Relaxed structures from a DFT study of the aqueous cleavage of the Ge-O bond of Ge(OH)3-OSiH3 (a cluster model of SiGe's oxide) by Cl⁻; 3 further explicit waters

They can include metastable forms and fragments. Learned potentials proposed many of the starting structures.

The reactants' complex (1 Cl, 1 Ge, 12 H, 7 O and 1 Si atoms, charge -1, singlet), relaxed in B3LYP-D4 in a continuum of water:
22
pbc="F F F"
O 0.492 -0.19 -1.708
Ge -0.336 -1.154 -0.475
O 0.804 -2.006 0.587
O -1.57 -0.254 0.418
O -1.196 -2.408 -1.37
Si -2.719 -3.043 -1.4
Cl 2.418 0.043 2.298
O 2.304 1.45 -0.478
O 0.405 3.365 0.091
O -0.384 1.542 2.026
H 1.179 0.403 -1.309
H 1.335 -1.381 1.144
H -1.163 0.421 1.034
H -3.7 -2.03 -1.861
H -3.116 -3.521 -0.052
H -2.697 -4.182 -2.346
H 3.177 1.585 -0.877
H 2.468 1.017 0.397
H 0.801 4.178 0.439
H 1.168 2.799 -0.173
H -0.146 2.265 1.398
H 0.475 1.1 2.216

The products' complex (1 Cl, 1 Ge, 12 H, 7 O and 1 Si atoms, charge -1, singlet), relaxed in B3LYP-D4 in a continuum of water:
22
pbc="F F F"
O -1.798 -1.58 1.678
Ge -0.356 -1.541 0.606
O 0.317 0.023 1.327
O -0.48 -0.768 -1.014
O 1.833 1.558 -0.254
Si 2.178 1.102 -1.8
Cl -1.28 -3.64 -0.488
O 1.092 -2.514 1.035
O -1.896 1.668 -1.1
O -1.452 2.095 1.659
H 1.259 0.97 0.309
H 0.78 -0.133 2.165
H -0.829 -1.407 -1.656
H 3.316 1.953 -2.23
H 2.583 -0.324 -1.881
H 1.045 1.334 -2.731
H 0.964 -3.434 0.752
H -1.81 1.936 -0.16
H -1.407 0.819 -1.133
H -0.923 2.884 1.845
H -2.34 -2.357 1.465
H -0.796 1.356 1.605

An intermediate (1 Cl, 1 Ge, 12 H, 7 O and 1 Si atoms, charge -1, singlet), relaxed in B3LYP-D4 in a continuum of water:
22
pbc="F F F"
O 0.188 1.618 2.415
Ge 0.66 1.067 0.765
O 1.818 -0.279 0.582
O 0.264 2.056 -0.701
O -0.898 0.082 0.579
Si -1.963 -0.472 1.698
Cl 2.649 2.582 1.019
O 0.481 0.702 -3.116
O -1.002 -1.273 -1.815
O 0.818 -2.699 -0.327
H 0.87 2.212 2.767
H 1.369 -1.124 0.328
H 0.922 2.767 -0.777
H -2.802 0.618 2.26
H -1.281 -1.169 2.818
H -2.855 -1.442 1.011
H 0.446 1.213 -2.272
H 1.415 0.468 -3.224
H -1.069 -0.735 -0.991
H -0.479 -0.69 -2.411
H 0.304 -3.19 0.331
H 0.144 -2.313 -0.939
